Relaxed surfaces of Y4CoSc3W4O24 (P1)

Miller indices refer to the conventional cell with roughly a = 11.1 Å, b = 5.2 Å, c = 7.4 Å, alpha = 90.0°, beta = 90.0°, gamma = 90.0°. A slab's termination, or an adsorbate's site, needn't be the most stable one. Unless it was free, the lattice is the bulk crystal's, which may come from another functional.

A (3-10) slab (4 Co, 96 O, 12 Sc, 16 W and 16 Y atoms), relaxed in r2SCAN+rVV10 with the first 59 atoms held:
144
Lattice="7.3934 0 0 -0.0808 19.0418 0 0 0 27.1795" pbc="T T F"
O 6.89 10.753 11.442
Y 1.791 6.435 11.499
O 0.276 14.493 11.535
O 3.333 14.62 11.502
O 5.637 2.99 11.636
Sc 3.595 12.634 11.71
W -0.013 12.509 11.759
Y 1.775 16.242 11.826
W 0.019 3.536 12.002
Sc 3.629 3.458 11.974
O 5.524 8.488 12.026
W 3.706 9.102 12.147
O 5.586 13.043 12.059
O 1.866 18.531 12.056
O 1.764 4.254 12.15
Co 7.353 9.053 12.235
W 3.745 0.003 12.441
Y 5.512 15.304 12.361
Sc 7.26 18.962 12.445
Y 5.523 6.274 12.521
O 1.857 9.555 12.467
O 3.978 17.136 12.592
O 7.002 16.959 12.684
O 0.488 1.98 12.819
O 3.124 1.722 12.867
O 3.397 7.23 12.997
O 5.478 0.413 13.09
O 0.297 7.355 13.071
O 6.854 4.546 13.45
O 0.407 12.439 13.528
O 4.211 4.539 13.711
O 3.14 12.322 13.651
O 3.969 9.603 13.993
O 7.053 9.602 14.019
O 1.71 16.386 14.097
O 4.136 14.847 14.264
O 6.875 14.964 14.442
Y 1.777 10.645 14.5
O 0.262 18.703 14.536
O 3.318 18.83 14.503
O 5.622 7.2 14.636
Sc 3.581 16.844 14.711
Y 1.842 1.41 14.826
W -0.028 16.719 14.76
W 0.005 7.746 15.003
Sc 3.615 7.668 14.975
O 5.51 12.698 15.027
O 1.932 3.699 15.057
W 3.692 13.312 15.148
O 5.572 17.253 15.06
O 1.75 8.464 15.151
Co -0.055 13.263 15.235
Y 5.578 0.472 15.362
Sc 7.326 4.13 15.445
W 3.73 4.213 15.442
Y 5.509 10.484 15.522
O 1.843 13.765 15.468
O 4.045 2.304 15.592
O 7.068 2.127 15.684
O 2.967 3.896 7.707
O 4.275 14.989 7.695
O 1.56 8.254 7.918
O 4.089 1.067 8.197
O 7.339 1.169 8.225
O 5.887 17.833 8.217
O 3.955 6.486 8.252
Y 2.141 2.017 8.549
O 3.437 10.477 8.51
O 1.805 18.656 8.52
O 6.958 6.618 8.624
Sc 3.486 8.501 8.588
O 5.567 8.873 8.655
O 0.188 10.339 8.676
W 0.002 8.373 8.84
Sc 3.839 18.265 8.814
O 5.498 4.325 8.943
O 1.852 14.222 8.91
W 3.627 4.936 9.038
Y 1.826 11.879 8.964
W -0.019 18.469 8.997
Co 7.287 4.959 9.337
W 3.697 14.804 9.31
Y 5.484 11.052 9.39
Y 5.567 2.133 9.493
O 1.773 5.412 9.515
Sc 7.326 14.779 9.549
O 3.982 12.87 9.608
O 7.013 12.762 9.699
O 3.121 16.529 9.743
O 0.421 16.835 9.875
O 3.402 2.955 10.053
O 0.304 3.211 10.07
O 5.442 15.197 10.08
O 6.878 0.261 10.509
O 0.436 8.244 10.583
O 3.174 8.188 10.59
O 4.217 0.147 10.69
O 3.956 5.389 10.966
O 7.05 5.412 11.074
O 1.73 12.128 11.134
O 4.186 10.645 11.309
O 0.503 6.189 15.787
O 3.108 5.93 15.874
O 3.333 11.4 16
O 5.465 4.674 16.067
O 0.252 11.577 16.103
O 6.846 8.718 16.487
O 0.402 16.71 16.542
O 3.094 16.456 16.613
O 4.221 8.717 16.69
O 7.039 13.834 16.978
O 1.832 1.621 17.088
O 3.931 13.748 17.058
O 4.181 0.01 17.371
O 6.986 0.192 17.527
O 0.33 3.932 17.525
O 3.402 4.002 17.539
Sc 3.71 2.023 17.646
O 5.499 11.359 17.59
Y 1.701 14.753 17.593
Y 1.823 5.701 17.801
W 0.098 1.943 17.881
Sc 3.493 11.738 17.927
W 7.251 11.952 18.096
O 5.541 17.058 18.146
W 3.56 17.381 18.076
Co -0.028 17.457 18.145
Y 5.608 4.879 18.226
O 5.643 2.533 18.264
O 1.928 7.911 18.302
O 1.674 12.648 18.312
W 3.819 8.383 18.408
Y 5.666 14.848 18.415
Sc 7.308 8.328 18.468
O 1.893 17.886 18.524
O 7.174 6.348 18.609
O 3.931 6.463 18.632
O 0.3 10.385 18.801
O 0.22 15.79 18.887
O 3.258 10.032 18.97
O 3.581 15.799 19.062
O 5.417 8.532 19.234
O 6.496 12.978 19.371
O 0.718 1.928 19.486

A (3-10) slab (4 Co, 96 O, 12 Sc, 16 W and 16 Y atoms), relaxed in r2SCAN+rVV10 with the first 62 atoms held:
144
Lattice="7.3934 0 0 -0.0808 19.0418 0 0 0 28.2243" pbc="T T F"
O 4.179 2.217 11.843
O 6.918 2.333 12.022
O 0.305 6.073 12.116
O 3.361 6.2 12.083
Y 1.739 17.057 12.08
O 5.584 13.612 12.216
W 0.015 4.089 12.34
Sc 3.624 4.214 12.291
Y 1.804 7.822 12.406
O 5.553 0.068 12.607
O 5.615 4.623 12.639
O 1.895 10.111 12.637
Sc 3.577 14.08 12.554
W -0.033 14.158 12.583
W 3.735 0.681 12.728
O 1.712 14.876 12.731
Co 7.381 0.633 12.815
Y 5.54 6.884 12.942
O 1.886 1.134 13.047
Sc 7.289 10.542 13.025
W 3.693 10.624 13.021
Y 5.471 16.895 13.101
O 4.007 8.716 13.172
O 7.03 8.539 13.264
O 3.072 12.344 13.447
O 0.435 12.601 13.4
O 3.345 17.851 13.577
O 5.426 11.035 13.67
O 0.245 17.977 13.651
O 6.802 15.168 14.03
O 0.436 4.019 14.109
O 3.169 3.902 14.232
O 4.159 15.161 14.291
O 3.998 1.183 14.573
O 7.082 1.182 14.6
O 1.739 7.966 14.678
O 4.164 6.427 14.844
O 6.904 6.543 15.023
Y 1.805 2.225 15.08
O 0.291 10.283 15.116
O 3.347 10.41 15.083
O 5.57 17.822 15.216
W 0.001 8.299 15.34
Sc 3.609 8.424 15.291
Y 1.789 12.032 15.407
O 5.539 4.278 15.607
O 5.601 8.833 15.64
O 1.88 14.321 15.637
Sc 3.563 18.29 15.555
W -0.048 18.368 15.583
O 1.778 0.044 15.731
W 3.72 4.892 15.728
Co 7.367 4.843 15.816
Y 5.526 11.094 15.942
O 1.871 5.344 16.048
W 3.678 14.834 16.022
Sc 7.274 14.752 16.026
Y 5.537 2.064 16.102
O 3.992 12.926 16.173
O 7.016 12.749 16.265
O 3.058 16.554 16.448
O 0.421 16.812 16.4
O 0.273 9.226 7.731
O 4.273 6.569 8.284
O 2.965 14.434 8.305
O 1.515 18.862 8.503
O 7.23 11.93 8.69
O 3.918 17.063 8.85
O 3.461 2.032 9.093
O 5.494 10.082 9.099
Sc 3.526 0.049 9.169
O 5.6 0.434 9.235
O 0.21 1.906 9.244
W 0.001 10.025 9.224
O 6.909 17.231 9.196
O 1.995 10.682 9.318
Y 1.726 12.859 9.325
W -0.044 18.983 9.418
Y 1.832 3.428 9.543
O 1.874 5.757 9.496
O 5.476 14.903 9.539
W 3.657 15.485 9.614
Sc 3.655 9.716 9.679
W 3.718 6.312 9.892
Co 7.237 15.588 9.917
Y 5.518 2.615 9.96
Sc 7.361 6.413 10.108
O 1.734 15.972 10.102
O 4.018 4.428 10.177
Y 5.66 12.527 10.225
O 7.031 4.346 10.284
O 0.343 8.481 10.328
O 3.023 8.025 10.37
O 5.444 6.785 10.641
O 3.416 13.476 10.619
O 0.225 13.854 10.654
O 7.028 11.038 11.111
O 3.127 18.793 11.177
O 0.385 18.864 11.163
O 4.165 10.893 11.274
O 3.915 15.977 11.547
O 1.76 3.706 11.715
O 7.002 16.041 11.655
O 3.358 2.972 16.58
O 0.281 3.185 16.7
O 5.415 15.299 16.655
O 6.878 0.314 17.063
O 3.332 8.026 17.202
O 0.413 8.205 17.155
O 4.251 0.306 17.274
O 7.096 5.495 17.531
O 3.941 5.295 17.627
O 1.755 12.199 17.701
O 4.092 10.566 17.763
Y 1.969 6.534 18.047
O 6.817 10.828 18.012
O 0.281 14.538 18.13
O 3.338 14.596 18.119
O 5.521 3.047 18.186
Sc 3.659 12.566 18.257
W 0.026 12.598 18.447
Y 1.771 16.331 18.382
Sc 3.493 3.304 18.516
Co 0.106 9.255 18.606
W 7.305 3.654 18.668
Y 5.486 6.417 18.751
O 5.573 13.154 18.817
Y 5.529 15.509 18.809
O 1.718 4.326 18.869
O 5.701 8.609 18.875
O 1.877 18.542 18.884
W 3.801 9.129 18.964
W 3.773 19.009 18.992
Sc 7.268 18.99 19.047
O 1.739 9.063 19.13
O 7.109 16.994 19.162
O 3.875 17.089 19.213
O 0.31 2.059 19.36
O 3.281 1.606 19.566
O 3.61 7.287 19.588
O 5.452 0.124 19.812
O 6.543 4.775 19.887
O 0.589 12.483 20.063
O 3.8 10.156 20.349

A (310) slab (4 Co, 96 O, 12 Sc, 16 W and 16 Y atoms), relaxed in r2SCAN+rVV10 with the first 58 atoms held:
144
Lattice="7.3934 0 0 0.0052 19.047 0 0 0 27.2965" pbc="T T F"
O 0.427 13.573 11.562
O 3.974 9.849 11.729
O 7.059 9.825 11.72
Y 5.545 17.951 11.651
O 1.909 2.35 11.801
Co 7.358 11.69 11.784
W 3.711 11.757 11.858
Sc 7.303 1.842 12.082
Y 5.514 8.117 12.063
O 1.744 15.957 12.107
W 3.707 1.818 12.161
O 5.613 5.815 12.248
O 1.862 11.307 12.181
W 0.006 15.222 12.206
O 5.441 1.071 12.337
Sc 3.614 15.228 12.34
Y 1.782 9.03 12.548
Sc 3.606 5.342 12.58
W 7.389 5.29 12.644
O 5.606 14.765 12.612
Y 1.809 18.151 12.712
O 3.388 7.355 12.811
O 0.288 7.244 12.905
O 4.187 3.348 13.034
O 6.83 3.592 13.126
O 7.036 17.106 13.11
O 1.741 4.916 13.274
O 4.012 17.135 13.308
O 3.087 0.854 13.647
O 6.895 11.885 13.649
O 4.155 12.092 13.597
O 0.45 0.815 13.906
O 0.296 14.786 14.154
O 5.515 7.862 14.317
O 3.352 14.776 14.285
O 3.145 9.285 14.41
O 0.412 9.362 14.561
O 3.96 5.638 14.729
O 7.044 5.614 14.719
Y 5.531 13.74 14.651
Co 7.344 7.48 14.783
O 1.9 17.186 14.801
W 3.697 7.547 14.858
Y 5.5 3.906 15.062
O 1.73 11.746 15.106
Sc 7.294 16.678 15.081
O 5.599 1.604 15.248
O 1.848 7.097 15.181
W 7.385 11.012 15.206
W 3.698 16.655 15.16
Sc 3.6 11.017 15.34
O 5.431 15.908 15.337
Y 1.768 4.819 15.548
Sc 3.592 1.132 15.579
W 7.375 1.079 15.644
O 5.592 10.554 15.612
Y 1.795 13.941 15.712
O 3.374 3.144 15.811
O 6.556 1.341 7.831
O 0.634 9.485 7.917
O 3.339 17.524 8.203
O 3.615 4.16 8.35
O 0.367 4.263 8.37
O 2.231 6.542 8.371
O 5.578 16.039 8.382
O 3.871 14.021 8.602
O 0.283 17.743 8.583
Y 5.817 3.292 8.674
O 5.56 5.708 8.668
O 7.17 13.982 8.811
O 1.705 1.07 8.94
Co 7.392 15.823 8.886
W 3.851 15.924 8.884
Sc 0.183 6.097 9.007
W 3.726 5.894 9.133
O 5.605 10.131 9.099
O 1.871 15.483 9.108
W 7.308 0.336 9.155
Y 5.567 12.495 9.192
Sc 3.527 0.201 9.35
W 0.031 9.562 9.535
Y 1.8 13.296 9.566
Y 1.84 3.209 9.662
Sc 3.666 9.528 9.69
O 5.516 18.901 9.653
O 3.418 11.554 9.78
O 0.304 11.504 9.904
O 4.185 7.52 10.009
O 6.878 7.844 9.981
O 7.059 2.347 10.172
O 3.99 2.192 10.25
O 1.79 9.153 10.266
O 3.138 5.067 10.64
O 6.894 16.105 10.633
O 4.153 16.294 10.617
O 0.478 5.214 10.88
O 0.277 19.009 11.109
O 5.534 12.092 11.333
O 3.316 18.934 11.262
O 3.177 13.492 11.391
O 0.299 3.044 15.837
O 4.205 18.191 15.995
O 6.991 12.936 16.079
O 6.788 18.434 16.071
O 1.734 0.634 16.23
O 3.946 12.908 16.326
O 4.15 7.712 16.612
O 6.936 7.68 16.589
O 3.106 15.758 16.692
O 0.467 15.687 16.834
O 3.322 10.493 17.221
O 0.265 10.651 17.172
O 5.563 3.646 17.315
O 3.21 5.072 17.484
O 0.413 5.159 17.503
Co 0.039 3.278 17.64
O 3.954 1.398 17.714
O 7.07 1.425 17.672
Y 5.482 9.603 17.737
O 1.774 13.042 17.729
W 3.751 3.348 17.959
Sc 7.186 12.588 18.011
Y 5.454 18.689 18.019
O 1.802 2.832 18.231
W 7.375 6.893 18.155
W 3.544 12.452 18.264
Y 1.825 0.477 18.403
Sc 3.839 6.785 18.498
O 5.344 11.732 18.458
O 5.565 16.491 18.526
O 1.79 7.135 18.649
Y 2 9.52 18.644
W 0.049 15.997 18.555
Sc 3.537 16.066 18.667
O 0.169 17.959 18.758
O 3.425 18.061 18.808
O 5.838 6.334 18.92
O 7.205 8.625 18.956
O 3.935 14.005 19.028
O 6.91 14.334 19.049
O 3.974 8.631 19.085
O 1.63 15.889 19.414
O 2.711 11.452 19.532
O 4.112 3.504 19.636

A (100) slab (1 Co, 24 O, 3 Sc, 4 W and 4 Y atoms), relaxed in r2SCAN+rVV10 with the first 14 atoms held:
36
Lattice="5.1699 0 0 -0.0205 7.3934 0 0 0 27.1504" pbc="T T F"
Y 0.177 1.819 11.244
O 3.517 5.45 12.079
Sc 2.736 7.311 12.318
O 2.174 1.915 12.384
W 2.811 3.715 12.369
O 4.46 3.099 13.02
O 4.649 0.463 13.209
O 2.071 4.193 13.968
O 1.917 6.836 14.185
Sc 0.184 3.606 14.755
O 4.771 5.612 14.759
W 0.253 7.39 14.777
O 0.94 1.743 15.073
Y 2.789 5.507 15.944
O 3.065 0.566 7.62
O 0.748 6.559 8.516
W 2.272 0.017 9.031
O 3.028 5.539 9.081
Sc 2.439 3.626 9.3
O 1.515 1.804 9.385
Y 4.886 5.691 10.32
O 3.73 0.309 10.448
O 3.909 3.37 10.481
O 1.402 4.027 11.013
O 1.203 7.114 11.077
O 3.809 3.431 16.011
O 4.005 0.298 16.173
O 1.235 7.081 16.646
O 1.173 3.982 16.654
Y 2.333 1.984 16.862
O 4.282 5.599 17.701
Co 4.98 7.389 17.675
O 0.379 1.745 17.955
W 4.887 3.762 18.057
O 3.329 3.031 18.571
O 0.586 4.109 19.475

A (001) slab (2 Co, 48 O, 6 Sc, 8 W and 8 Y atoms), relaxed in r2SCAN+rVV10 with the first 30 atoms held:
72
Lattice="5.1699 0 0 0.0031 11.0517 0 0 0 30.2066" pbc="T T F"
O 1.92 2.166 12.744
O 0.643 7.98 12.809
O 1.247 5.39 12.946
O 1.201 10.748 12.965
Sc 2.739 4.034 13.213
W 0.256 1.575 13.3
W 2.256 7.221 13.306
Co 4.888 9.614 13.264
O 3.985 0.23 13.593
O 3.741 5.888 13.605
O 3.224 8.704 13.724
O 4.632 3.146 13.761
O 0.922 1.285 15.048
O 1.595 6.881 15.043
Y 0.159 5.115 15.111
Y 2.323 10.541 15.085
O 2.157 3.975 15.211
O 0.255 9.519 15.163
O 4.443 3.343 16.397
O 3.192 8.881 16.457
O 3.832 0.253 16.693
O 3.817 5.798 16.661
Sc 0.166 1.61 16.91
Sc 2.319 7.121 16.915
W 2.793 3.996 17.011
W 4.866 9.528 17.011
O 1.326 5.227 17.316
O 1.175 10.74 17.274
O 2.053 2.399 17.494
O 0.431 7.918 17.462
O 1.435 6.858 7.664
O 2.11 3.892 7.844
Y 0.327 5.174 7.9
O 3.686 8.737 8.783
O 4.461 3.227 8.872
O 3.83 5.731 9.236
Sc 2.362 7.209 9.282
O 3.923 0.192 9.417
W 2.818 3.962 9.537
Sc 0.173 1.565 9.563
O 1.179 10.697 9.763
O 1.354 5.202 9.926
W 4.848 9.559 9.875
O 2.066 2.336 10.067
O 0.64 8.028 10.175
O 3.524 4.228 11.327
Y 2.73 0.478 11.372
Y 4.879 6.084 11.432
O 4.795 1.585 11.5
O 2.876 7.147 11.519
O 4.136 9.712 11.533
Y 2.792 0.466 18.831
O 3.49 4.315 18.778
O 4.249 9.749 18.782
O 4.759 1.6 18.934
Y 4.939 6.063 18.861
O 2.99 7.292 18.866
O 1.797 2.271 20.178
O 0.633 7.873 20.245
O 1.182 10.706 20.294
O 1.295 5.458 20.362
W 2.342 7.151 20.524
Sc 2.75 4.014 20.583
Co 4.904 9.544 20.646
W 0.171 1.552 20.831
O 3.955 0.153 20.986
O 3.618 5.902 21.049
O 4.352 2.958 21.337
O 3.125 8.592 21.303
Y 2.116 10.407 22.28
O 0.955 1.227 22.441
O 0.331 9.413 22.381
